Relaxed structures: BeMg on amorphous ZrO2

The learned potential PET-MAD made the oxide and the electrode by melting and quenching. DFT then relaxed the atoms toward forces of 0.1 eV/Å.

A periodic stack of oxide and electrode (Be39Mg38O84Zr42), relaxed in r2SCAN:
203
Lattice="10.5 0 0 0 10.5 0 0 0 26.5389" pbc="T T T"
Zr 3.103 2.962 0.009
Zr 3.196 9.884 0.032
Zr 9.938 9.591 0.077
Zr 0.844 6.123 0.296
O 8.186 8.555 0.275
Zr 6.502 1.254 0.691
Zr 9.801 2.648 0.764
O 4.982 2.992 0.94
O 4.516 8.596 0.944
O 0.027 0.697 1.221
O 3.001 1.014 1.248
O 7.749 3.005 1.185
O 0.036 7.956 1.23
Zr 6.317 4.608 1.308
O 0.091 4.449 1.367
O 4.713 6.13 1.445
Zr 6.506 8.168 1.36
O 2.533 3.397 1.973
O 7.442 6.3 1.959
O 2.264 9.204 2.126
O 6.943 9.997 2.055
O 1.844 6.281 2.268
O 5.53 1.305 2.54
Zr 3.559 7.528 2.5
Zr 1.535 0.702 2.686
Zr 4.181 2.769 3.046
O 0.183 2.467 3.141
Zr 0.617 7.927 3.236
O 5.674 4.143 3.326
Zr 1.162 4.376 3.264
O 5.442 7.915 3.366
O 9.042 8.133 3.699
Zr 8.34 6.181 3.779
O 0.429 9.947 3.845
Zr 6.512 0.338 3.994
O 10.426 6.019 3.979
O 2.932 1.359 4.059
O 8.323 4.152 4.1
O 8.436 0.902 4.164
O 2.947 4.228 4.29
O 2.537 7.743 4.339
O 5.417 2.056 4.967
Zr 9.448 2.583 4.952
O 6.793 6.189 5.125
O 4.942 9.918 5.058
Zr 9.414 9.665 5.229
Zr 6.393 3.942 5.286
O 0.54 3.903 5.384
Zr 5.797 8.012 5.37
O 7.404 9.294 5.416
O 0.246 8.172 5.849
Zr 3.791 0.875 5.909
O 7.835 2.828 6.239
Mg 10.378 6.002 6.211
O 9.937 0.952 6.322
Zr 2.569 4.172 6.268
O 4.68 4.443 6.32
Zr 2.281 8.036 6.355
O 4.331 7.458 6.612
O 2.408 10.061 6.571
O 2.484 2.24 6.745
O 1.783 6.013 6.858
Mg 1.125 0.91 7.515
Mg 8.231 1.548 7.704
Mg 4.938 5.814 7.674
Mg 8.495 5.868 8.698
Mg 5.423 0.669 9.18
Mg 1.413 6.296 9.172
Mg 4.109 8.075 9.36
Mg 3.859 3.319 9.511
Mg 6.814 3.44 9.92
Be 5.741 5.971 9.895
Mg 6.843 8.522 9.992
Mg 9.768 0.595 10.139
Mg 1.68 9.312 10.108
Mg 0.931 3.326 10.186
Be 3.647 5.717 10.581
Be 10.04 5.357 11.166
Be 9.005 3.12 11.369
Be 5.203 4.687 11.572
Mg 7.466 6.023 11.606
Be 5.09 7.025 11.642
Mg 9.226 8.236 11.551
Be 1.752 5.572 11.734
Mg 7.264 0.977 11.834
Be 5.06 2.418 11.822
Be 3.039 7.45 11.807
Be 3.197 3.858 11.868
Mg 4.533 9.83 11.855
Be 0.969 7.583 11.96
Be 0.469 9.875 12.296
Mg 2.271 1.391 12.4
Be 10.165 1.504 12.411
Be 6.992 3.615 12.518
Be 0.22 3.681 12.597
Be 3.765 5.706 12.917
Be 8.854 4.667 12.958
Be 2.247 9.035 13.13
Be 0.081 5.962 13.22
Mg 6.752 8.467 13.214
Be 4.749 3.782 13.499
Be 8.716 2.628 13.56
Be 2.02 6.836 13.638
Be 4.01 7.849 13.725
Be 4.4 1.663 13.958
Be 0.265 8.226 13.956
Mg 8.991 10.425 14.008
Be 6.35 2.314 14.09
Be 6.134 0.124 14.202
Be 1.077 10.482 14.324
Mg 2.093 4.011 14.382
Be 3.77 10.109 14.399
Mg 5.938 5.907 14.45
Be 0.142 2.112 14.627
Be 10.012 4.288 14.639
Be 7.637 4.04 14.663
Mg 8.646 6.59 14.907
Be 0.715 6.198 15.314
Mg 3.373 6.132 15.691
Be 5.06 0.817 15.766
Mg 2.033 8.655 15.83
Mg 2.53 1.407 15.966
Mg 7.783 1.884 16.146
Mg 5.048 3.414 16.098
Mg 5.075 8.566 16.082
Mg 7.67 9.412 16.214
Be 7.304 4.942 16.621
Mg 10.331 0.251 16.883
Mg 9.692 3.95 17.135
Be 7.271 7.125 17.204
Mg 10.082 7.226 17.372
Mg 2.019 4.66 17.804
Mg 5.188 5.813 17.856
Mg 5.804 0.594 18.126
Be 7.027 3.437 18.156
Be 8.195 5.725 18.486
Be 8.253 1.283 18.798
Mg 8.348 8.88 18.992
O 6.474 3.49 19.605
O 4.688 5.739 19.827
O 1.839 4.905 19.867
O 5.317 0.501 20.035
O 8.26 5.491 20.079
O 8.167 1.632 20.318
O 3.443 2.397 20.269
Zr 10.435 5.709 20.269
O 1.116 7.382 20.293
Zr 6.496 6.633 20.531
O 7.046 8.527 20.508
Zr 0.823 9.436 20.55
O 2.944 9.076 20.621
O 10.229 3.585 20.662
O 1.451 0.878 20.776
Zr 4.87 3.729 20.831
Zr 3.068 6.826 20.851
Zr 7.03 0.025 20.993
Zr 8.157 3.565 20.972
O 9.294 9.588 21.012
Zr 3.596 0.42 21.109
Zr 1.674 3.08 21.173
O 4.909 7.478 21.719
O 3.245 4.467 21.894
O 6.398 4.93 21.863
O 9.92 5.794 22.242
O 5.543 2.606 22.435
O 0.817 9.093 22.627
O 2.422 6.831 22.7
O 5.088 10.21 22.669
O 2.953 1.377 22.838
O 7.746 0.416 22.934
O 8.441 3.29 22.965
Zr 9.287 9.464 23.038
O 1.109 3.374 23.265
O 7.501 8.295 23.438
Zr 5.382 8.237 23.496
Zr 6.086 4.369 23.944
Zr 2.771 5.054 23.872
O 10.087 0.664 23.978
Zr 9.728 4.842 24.005
O 4.744 6.032 23.972
Zr 4.821 1.386 24.051
O 7.772 5.527 24.092
Zr 1.411 1.488 24.279
Zr 1.664 7.963 24.297
Zr 8.343 1.776 24.367
O 4.069 3.404 24.544
O 0.986 5.926 24.624
O 3.714 8.624 24.639
O 9.85 8.404 24.784
O 6.483 2.397 24.951
Zr 8.062 7.251 25.189
O 3.187 1.139 25.293
O 9.363 3.243 25.38
O 1.343 9.888 25.561
O 6.1 7.675 25.689
O 5.341 0.256 25.945
O 9.465 5.963 25.919
Zr 4.207 6.668 25.945
O 1.149 2.485 26.036
O 5.996 5.016 25.967
O 2.76 4.967 26.164
O 8.412 0.788 26.27
O 2.315 7.578 26.421

A periodic stack of oxide and electrode (Be39Mg38O84Zr42), relaxed in r2SCAN:
203
Lattice="10.5 0 0 0 10.5 0 0 0 26.4679" pbc="T T T"
Zr 6.719 5.461 0.106
O 8.073 9.662 0.102
Zr 2.077 3.488 0.328
O 3.067 1.375 0.428
Zr 9.336 3.183 0.658
O 0.556 2.17 1.051
O 0.348 4.701 1.107
O 3.143 6.719 1.081
O 8.044 4.553 1.436
O 0.16 7.188 1.389
Zr 9.144 8.59 1.439
O 0.559 9.759 1.517
O 8.403 1.577 1.61
Zr 2.215 8.599 1.577
O 5.884 1.503 1.665
O 3.421 3.712 1.818
O 5.65 5.513 1.913
Zr 3.937 1.706 2.241
O 3.617 9.794 2.422
Zr 0.152 0.783 2.807
O 8.049 7.373 2.751
Zr 3.689 5.749 2.896
Zr 0.318 5.925 3.034
O 9.098 9.746 3.091
O 2.062 1.639 3.224
Zr 7.259 5.341 3.257
O 2.051 7.402 3.272
Zr 7.27 1.488 3.418
O 6.486 3.424 3.706
O 6.637 10.011 3.739
O 1.847 4.867 3.808
O 9.258 4.953 3.943
O 4.717 7.257 3.853
O 9.293 1.831 3.97
Zr 4.803 9.271 4.146
O 4.519 1.322 4.214
O 0.927 10.272 4.522
O 10.243 7.314 4.561
Zr 8.081 8.632 4.635
O 4.274 4.742 4.82
Zr 2.475 1.103 5.111
O 7.062 6.085 5.094
Zr 1.58 8.287 5.205
O 3.252 9.677 5.392
O 7.14 1.841 5.542
Zr 5.468 3.078 5.572
O 1.019 2.558 5.713
Zr 2.186 4.309 5.794
O 5.931 8.467 5.773
O 8.734 10.139 5.811
Zr 9.261 1.938 6.03
Zr 9.277 5.72 5.973
Zr 5.106 6.434 6.041
O 2.917 6.879 5.962
O 3.562 2.538 6.339
O 8.632 7.672 6.538
O 0.714 5.408 6.603
O 8.783 3.798 6.676
O 5.741 4.452 7.041
O 0.774 8.404 7.028
O 10.037 0.915 7.578
Zr 9.548 9.358 7.567
Mg 5.706 9.076 7.663
Mg 1.826 6.762 7.811
Be 7.854 7.219 7.809
Mg 7.499 4.497 8.125
Mg 3.819 1.844 8.379
Mg 4.56 4.947 8.884
Be 4.062 7.609 9.118
Mg 0.489 1.396 9.186
Be 6.298 6.962 9.257
Mg 6.619 0.528 9.5
Be 7.699 8.619 9.5
Be 3.899 9.823 9.453
Be 8.621 6.665 9.785
Be 1.826 8.72 9.849
Mg 2.367 3.738 10.299
Be 0.377 6.987 10.338
Be 5.58 8.702 10.349
Mg 10.006 4.57 10.359
Be 2.555 6.657 10.493
Mg 9.862 9.516 10.871
Be 4.845 6.775 10.965
Mg 7.013 4.857 11.082
Mg 2.35 0.448 11.249
Mg 5.12 2.334 11.157
Be 3.501 8.563 11.168
Mg 8.456 2.149 11.276
Be 6.984 7.464 11.309
Be 0.487 2.434 11.411
Be 4.806 10.268 11.407
Be 1.366 8.073 11.927
Be 1.385 5.69 12.114
Mg 9.303 6.89 12.341
Mg 4.317 4.829 12.409
Mg 7.173 10.016 12.377
Be 3.09 7.065 12.733
Be 5.039 8.249 12.678
Mg 0.122 0.793 13.302
Mg 2.438 2.769 13.255
Mg 10.067 4.053 13.4
Mg 4.568 0.578 13.676
Mg 6.84 2.933 13.827
Mg 6.632 6.253 13.817
Be 2.634 5.27 14.187
Mg 0.8 6.826 14.459
Be 4.213 6.845 14.598
Mg 9.136 9.105 14.639
Mg 2.584 9.136 14.717
Be 4.504 4.653 15.122
Be 8.918 1.352 15.218
Be 0.372 2.52 15.308
Mg 6.015 8.812 15.306
Be 2.421 1.239 15.405
Be 4.587 2.418 15.429
Be 6.501 0.887 15.463
Be 2.494 3.508 15.74
Be 8.953 3.703 15.741
Be 0.291 0.392 15.993
Mg 8.712 6.488 15.997
Be 6.248 3.802 16.13
Be 2.838 6.063 16.191
Be 4.37 0.219 16.29
Be 7.692 2.278 16.562
Mg 5.773 6.302 16.834
Mg 0.563 4.763 17.029
Mg 0.554 8.331 16.962
Be 3.354 1.85 17.248
Be 1.309 2.065 17.169
Be 9.72 2.157 17.174
Be 2.212 10.484 17.195
Mg 8.22 10.107 17.287
Mg 3.644 8.233 17.562
Mg 3.842 4.26 17.741
Mg 5.78 1.889 17.972
Mg 7.872 4.316 17.992
Be 3.881 0.218 18.465
O 0.689 5.136 19.02
O 7.836 9.092 19.082
Mg 0.438 1.362 19.614
O 3.592 4.427 19.719
O 5.834 2.727 19.78
Zr 2.236 6.245 19.833
Zr 9.659 8.437 19.782
O 4.503 0.29 19.872
O 8.268 4.018 19.872
Zr 5.966 9.099 19.939
Mg 5.239 5.714 20.14
O 1.279 8.087 20.287
Zr 3.934 2.567 20.511
Zr 10.142 4.445 20.575
O 9.839 10.361 20.555
O 9.213 6.639 20.698
Zr 2.729 9.576 20.672
O 2.295 1.186 20.79
O 6.207 7.352 20.947
O 0.215 2.644 21.219
O 3.682 6.545 21.245
Zr 7.034 3.303 21.308
O 6.878 10.334 21.387
O 1.22 5.411 21.577
O 4.49 9.163 21.75
O 5.881 4.763 21.916
Zr 8.761 0.045 22.31
O 5.301 2.094 22.253
O 3.06 3.349 22.405
O 8.793 4.502 22.466
O 1.566 9.861 22.492
O 7.997 2.002 22.582
Zr 8.622 6.579 22.615
Zr 4.962 7.198 22.631
Zr 1.599 1.563 22.718
O 9.364 8.575 22.705
Zr 5.532 0.135 22.939
Zr 2.079 5.017 23.356
O 10.211 1.019 23.467
O 6.947 7.12 23.599
O 3.338 0.79 23.733
O 2.419 7.269 23.675
Zr 0.729 8.377 23.663
Zr 9.349 2.974 23.848
O 10.352 6.372 23.759
O 0.866 3.327 23.861
O 4.14 5.56 23.917
Zr 4.808 3.379 23.975
O 7.268 10.069 23.955
O 4.912 8.771 24.163
O 5.527 1.451 24.898
O 3.258 3.391 25.163
O 6.218 4.143 25.223
Zr 6.785 8.475 25.269
O 9.31 4.457 25.41
O 8.474 2.088 25.529
O 1.816 5.498 25.541
Zr 3.474 6.952 25.521
O 0.158 8.238 25.529
Zr 3.883 0.121 25.559
Zr 10.331 6.192 25.94
O 5.469 6.971 26.008
O 2.855 8.881 26.061
O 8.186 6.984 26.257
Zr 7.02 0.927 26.447
O 5.607 9.869 26.365

A periodic stack of oxide and electrode (Be39Mg38O84Zr42), relaxed in r2SCAN:
203
Lattice="10.5 0 0 0 10.5 0 0 0 26.3659" pbc="T T T"
O 2.688 1.934 0.054
Zr 7.274 9.199 0.119
Zr 3.771 3.813 0.229
O 1.44 7.81 0.248
O 9.11 3.036 0.314
Zr 7.29 1.959 0.432
O 5.371 5.129 0.353
O 9.324 8.502 0.691
O 0.556 0.649 0.79
O 5.16 2.175 0.765
O 2.449 5.22 0.787
O 8.369 0.318 0.972
O 7.799 5.49 1.191
O 3.083 10.04 1.275
O 5.835 10.293 1.375
O 10.43 5.575 1.518
O 0.855 3.105 1.672
Zr 5.74 6.425 1.922
O 4.35 7.833 1.944
O 7.097 7.954 1.919
Zr 2.134 1.428 2.098
Zr 9.044 7.002 2.127
Zr 1.976 8.457 2.148
O 7.187 2.941 2.305
Zr 9.211 3.79 2.316
O 3.486 3.366 2.377
Zr 9.735 10.251 2.43
Zr 1.796 4.664 2.792
Zr 5.363 2.283 3.083
Zr 4.959 9.5 3.057
O 1.294 10.28 3.058
O 9.581 1.818 3.153
O 2.043 6.649 3.162
O 10.36 8.215 3.229
O 3.839 0.782 3.337
O 8.513 5.495 3.506
O 5.557 6.035 3.831
O 6.249 0.717 3.957
O 0.06 4.184 3.977
O 3.168 8.792 4.095
O 1.881 2.083 4.225
O 8.606 9.801 4.237
O 5.936 8.761 4.687
O 2.646 4.859 4.813
O 5.095 3.075 4.893
Zr 10.342 2.261 5.022
Zr 2.207 10.469 4.972
Zr 2.421 6.936 5.156
O 0.219 0.284 5.412
Zr 9.08 5.285 5.414
O 8.248 7.244 5.502
Zr 9.857 8.631 5.485
Zr 7.113 10.262 5.541
Zr 6.084 6.88 5.57
O 8.678 3.262 5.662
Zr 3.008 3.127 5.821
O 0.304 6.528 5.818
O 1.568 8.71 6.048
O 6.971 5.123 6.174
O 4.099 7.009 6.287
O 3.12 1.014 6.475
O 1.109 3.123 6.498
Zr 6.303 3.264 6.551
O 6.986 1.385 6.859
O 8.543 9.491 6.921
O 4.371 3.525 7.303
Be 1.309 9.03 7.616
Be 2.679 0.484 7.882
Mg 0.124 6.524 7.919
Mg 4.126 8.046 8.094
Be 9.567 9.397 8.075
Mg 0.481 3.299 8.315
Mg 7.003 8.865 8.55
Be 0.632 0.134 8.82
Mg 7.924 1.411 8.805
Mg 3.756 3.325 9.165
Mg 8.482 4.606 9.16
Be 0.343 8.55 9.549
Be 2.386 9.582 9.528
Mg 5.915 5.939 9.678
Be 2.065 1.327 9.927
Mg 4.693 0.46 9.97
Be 10.311 1.618 10.058
Be 9.296 10.054 10.071
Be 1.59 3.316 10.555
Mg 0.53 5.545 10.614
Mg 8.583 7.369 10.664
Be 0.765 10.245 10.921
Mg 6.119 3.122 10.983
Mg 3.475 5.217 11.395
Mg 4.909 8.119 11.364
Be 3.152 2.456 11.635
Mg 9.452 3.51 11.715
Mg 1.739 7.866 11.675
Mg 7.119 10.177 11.759
Be 9.523 0.801 11.884
Be 1.05 1.766 11.853
Be 9.684 9.139 12.261
Mg 3.041 10.285 12.305
Be 1.49 3.737 12.713
Mg 6.616 5.436 12.769
Be 0.643 0.033 13.121
Mg 9.755 6.462 13.339
Be 7.863 8.196 13.3
Mg 4.891 1.552 13.354
Mg 7.689 2.16 13.441
Be 3.719 6.941 13.489
Be 10.331 1.991 13.697
Be 1.752 5.777 13.67
Be 9.088 0.041 13.848
Be 2.067 1.767 13.773
Be 5.819 7.74 13.811
Mg 3.701 4.128 14.047
Mg 1.505 8.43 14.488
Be 7.431 6.61 14.865
Mg 6.436 10.052 14.943
Mg 8.905 4.33 15.142
Be 5.144 6.095 15.069
Be 0.682 0.671 15.212
Be 4.21 8.146 15.231
Mg 6.09 3.308 15.532
Mg 1.249 3.626 15.534
Be 2.871 6.317 15.508
Mg 3.16 0.235 15.594
Mg 9.263 8.773 15.573
Be 0.531 6.138 15.719
Mg 8.843 1.342 16.206
Be 6.153 7.714 16.198
Be 6.455 5.633 16.695
Be 2.695 8.224 16.685
Be 0.998 9.828 16.836
Be 0.629 7.839 16.984
Be 4.327 6.82 17.108
Be 4.662 9.126 17.139
Mg 8.857 6.49 17.365
Mg 4.064 4.265 17.473
Mg 5.123 1.212 17.606
Be 2.025 6.232 17.566
Mg 7.309 9.475 17.843
Mg 1.179 1.617 17.865
Mg 7.58 3.645 18.037
Be 2.659 9.693 18.159
O 1.614 5.858 19.03
Mg 6.109 6.843 19.027
O 4.083 4.124 19.572
O 5.211 1.083 19.654
O 6.744 8.868 19.71
O 2.71 9.597 19.715
O 0.675 1.46 19.913
O 7.061 3.603 19.912
Zr 4.735 9.558 19.947
O 10.32 8.122 19.96
Zr 0.75 9.86 20.198
Zr 3.276 5.893 20.255
O 9.71 4.341 20.498
Zr 0.258 6.186 20.526
O 4.661 7.384 20.54
Zr 5.24 2.845 20.582
Zr 8.336 8.106 20.742
O 6.913 6.224 20.807
Zr 0.338 2.839 21.299
O 1.595 4.532 21.481
Zr 7.931 4.567 21.494
O 1.91 7.121 21.482
O 9.296 9.9 21.567
O 4.357 10.118 21.964
O 4.129 5.244 22.131
O 9.283 6.599 22.059
O 1.567 9.806 22.086
O 4.052 2.381 22.241
O 6.408 3.426 22.281
O 9.185 2.441 22.357
Zr 5.602 6.614 22.404
O 7.029 8.3 22.637
O 6.831 0.736 22.848
Zr 2.786 0.663 22.946
O 1.572 2.318 22.898
Zr 8.827 0.531 23.131
Zr 2.664 4.178 23.279
O 4.323 7.888 23.344
Zr 2.188 7.996 23.311
O 7.191 5.666 23.441
Zr 5.628 9.603 23.549
Zr 5.729 2.349 23.815
Zr 8.727 7.373 23.948
O 2.264 6.076 24.156
O 4.369 0.785 24.282
O 0.29 7.815 24.271
O 4.188 3.629 24.583
O 8.637 9.388 24.627
O 2.23 9.77 24.556
O 10.232 0.946 24.653
O 6.953 3.292 25.145
O 1.328 3.946 25.055
O 9.411 5.735 25.144
O 6.632 0.7 25.359
O 7.254 7.296 25.47
O 5.324 9.103 25.507
Zr 7.408 5.232 25.633
Zr 0.928 5.975 25.793
Zr 0.31 9.478 25.793
Zr 0.449 2.335 25.964
Zr 4.382 0.282 26.316

A periodic stack of oxide and electrode (Be39Mg38O84Zr42), relaxed in r2SCAN:
203
Lattice="10.5 0 0 0 10.5 0 0 0 25.9762" pbc="T T T"
Zr 7.543 5.184 0.048
O 8.379 3.047 0.149
O 7.895 0.016 0.181
Zr 6.975 8.71 0.188
Zr 6.535 1.708 0.295
Zr 4.085 5.892 0.316
O 2.077 6.1 0.513
O 10.202 1.394 1.016
O 3.93 7.896 1.085
O 0.357 3.816 1.151
O 8.088 7.394 1.318
O 2.423 0.006 1.399
O 10.218 9.331 1.534
O 3.345 4.195 1.619
O 0.104 6.624 1.824
O 5.1 1.549 1.887
O 6.038 9.244 2.027
O 7.816 4.613 2.057
O 5.301 6.059 2.11
O 7.549 1.692 2.233
Zr 9.147 2.968 2.212
Zr 1.421 5.082 2.223
Zr 0.804 0.384 2.488
Zr 9.396 7.941 2.819
Zr 3.846 2.722 2.938
Zr 4.735 7.897 2.998
Zr 6.394 0.377 3.309
O 2.071 1.884 3.413
Zr 6.59 5.292 3.528
O 10.25 4.297 3.609
O 2.825 7.975 3.583
O 9.984 1.676 3.667
O 8.097 9.449 3.856
O 8.007 6.748 3.988
O 5.12 3.911 4.125
O 2.39 4.511 4.089
O 0.356 9.677 4.165
O 5.46 9.311 4.48
O 4.937 1.342 4.558
O 0.009 7.057 4.582
O 5.452 6.667 4.674
Zr 0.896 2.978 4.848
O 7.664 4.189 4.977
O 7.478 1.226 5.059
Zr 1.692 8.226 5.135
Zr 9.267 0.25 5.225
Zr 9.316 5.515 5.309
Zr 7.157 8.195 5.427
Zr 3.758 5.138 5.508
Zr 6.122 2.731 5.723
O 2.748 6.763 6.096
O 2.768 9.701 6.132
O 0.164 1.462 6.157
O 0.158 4.38 6.198
Zr 4.673 10.338 6.215
O 8.698 9.227 6.404
O 8.093 6.641 6.636
O 5.425 4.417 6.77
O 5.909 8.838 6.888
O 5.431 1.511 7.199
Be 0.576 1.527 7.624
Mg 1.301 4.151 7.771
Mg 6.794 5.617 7.776
Mg 9.111 8.059 7.997
Mg 2.872 6.83 8.082
Mg 2.318 9.876 8.181
Mg 4.331 4.071 8.472
Mg 5.571 8.505 8.806
Mg 4.964 0.974 9.231
Be 0.898 7.925 9.445
Mg 9.201 2.74 9.524
Mg 1.995 2.019 9.66
Mg 10.427 10.466 9.705
Mg 9.826 5.653 9.969
Be 5.368 6.208 9.974
Be 7.302 4.904 10.111
Be 7.458 7.138 10.245
Mg 7.616 10.085 10.192
Mg 2.281 5.199 10.35
Mg 3.196 8.248 10.569
Be 9.617 8.231 10.654
Be 5.39 4.21 10.914
Be 0.943 7.032 11.488
Be 0.978 9.211 11.637
Be 6.435 5.791 11.789
Mg 6.149 1.607 12.044
Mg 3.346 3.113 12.033
Mg 5.972 8.463 11.972
Mg 0.398 1.659 12.214
Mg 8.162 3.729 12.254
Mg 3.364 0.178 12.419
Mg 8.79 6.634 12.498
Mg 3.932 6.094 12.593
Mg 9.081 9.739 12.75
Be 2.296 8.122 12.908
Mg 0.867 4.779 12.993
Be 5.532 4.083 13.104
Be 0.276 7.864 13.299
Be 8.527 1.609 13.829
Be 2.284 2.163 14.185
Be 4.54 2.521 14.21
Mg 6.474 6.424 14.156
Be 6.762 2.759 14.441
Mg 1.32 9.976 14.442
Mg 4.249 8.607 14.501
Mg 6.612 10.36 14.488
Be 3.268 4.398 14.563
Be 10.462 2.141 14.784
Mg 8.964 4.478 15.131
Mg 1.858 6.775 15.113
Be 3.787 0.723 15.26
Mg 9.028 7.846 15.338
Be 9.366 0.201 15.363
Be 5.372 4.172 15.369
Be 1.311 3.799 15.6
Be 7.935 1.628 15.921
Be 4.663 6.204 16.002
Be 1.526 1.426 16.085
Be 3.336 2.857 16.066
Be 5.532 1.933 16.222
Be 6.126 8.047 16.287
Be 6.872 5.61 16.432
Be 2.799 5.025 16.819
Be 5.398 10.208 16.758
Be 7.175 3.404 16.855
Be 7.771 9.745 16.916
Mg 0.273 9.478 17.224
Mg 3.507 8.243 17.344
Mg 10.028 2.71 17.384
Mg 0.304 6.125 17.517
Mg 3.417 0.92 17.698
Be 7.833 7.401 17.659
Be 8.449 5.008 17.792
Be 6.962 1.167 17.901
Mg 4.886 4.231 17.924
Be 5.833 6.704 17.89
Be 6.236 8.933 18.291
O 0.511 2.46 19.219
O 5.278 6.076 19.171
O 0.033 9.56 19.236
O 3.284 8.102 19.39
O 7.285 1.35 19.468
O 0.672 6.341 19.548
O 3.024 0.909 19.617
Zr 7.21 3.366 19.745
O 5.101 3.416 19.771
Zr 8.138 9.985 19.817
O 6.11 9.063 19.901
Zr 0.106 4.272 20.042
Zr 3.372 6.188 20.007
Zr 0.879 0.755 20.265
Zr 6.702 6.978 20.46
Zr 4.069 9.71 20.482
O 7.721 5.28 20.61
Zr 0.406 8.023 20.608
O 2.294 4.408 20.667
Zr 3.586 2.611 20.75
O 8.738 8.224 20.801
O 9.011 3.204 20.954
O 9.527 0.585 21.057
O 1.938 9.522 21.252
O 4.951 6.304 21.593
O 2.254 6.922 21.713
O 4.502 0.988 21.77
O 1.717 1.838 21.799
O 10.488 5.099 22.029
O 7.233 10.304 21.992
O 6.802 3.192 22.084
O 4.565 8.855 22.287
Zr 8.285 1.595 22.455
Zr 8.411 4.745 22.484
O 7.371 7.007 22.544
O 3.635 3.485 22.621
O 0.042 8.379 22.607
Zr 1.929 5.068 22.805
Zr 8.476 8.811 22.94
Zr 2.111 8.451 23.21
Zr 5.305 0.031 23.511
O 9.213 3.083 23.547
Zr 5.381 7.056 23.484
O 9.136 0.166 23.733
Zr 2.456 1.843 23.702
Zr 5.444 3.508 23.785
O 3.061 10.296 23.942
O 7.025 4.903 23.982
O 1.345 6.546 24.049
O 6.694 1.589 24.09
O 6.558 8.861 24.069
O 1.514 3.687 24.254
O 4.285 5.302 24.274
O 3.705 7.809 24.509
O 4.29 1.962 24.569
O 0.79 1.269 24.748
O 9.073 8.336 25
O 1.217 8.903 25.214
Zr 10.316 3.025 25.272
O 9.444 5.426 25.251
O 6.103 6.735 25.582
Zr 9.96 10.262 25.558
Zr 0.238 6.986 25.691
O 5.211 10.247 25.657
O 5.9 3.728 25.932
Zr 3.309 9.466 25.96
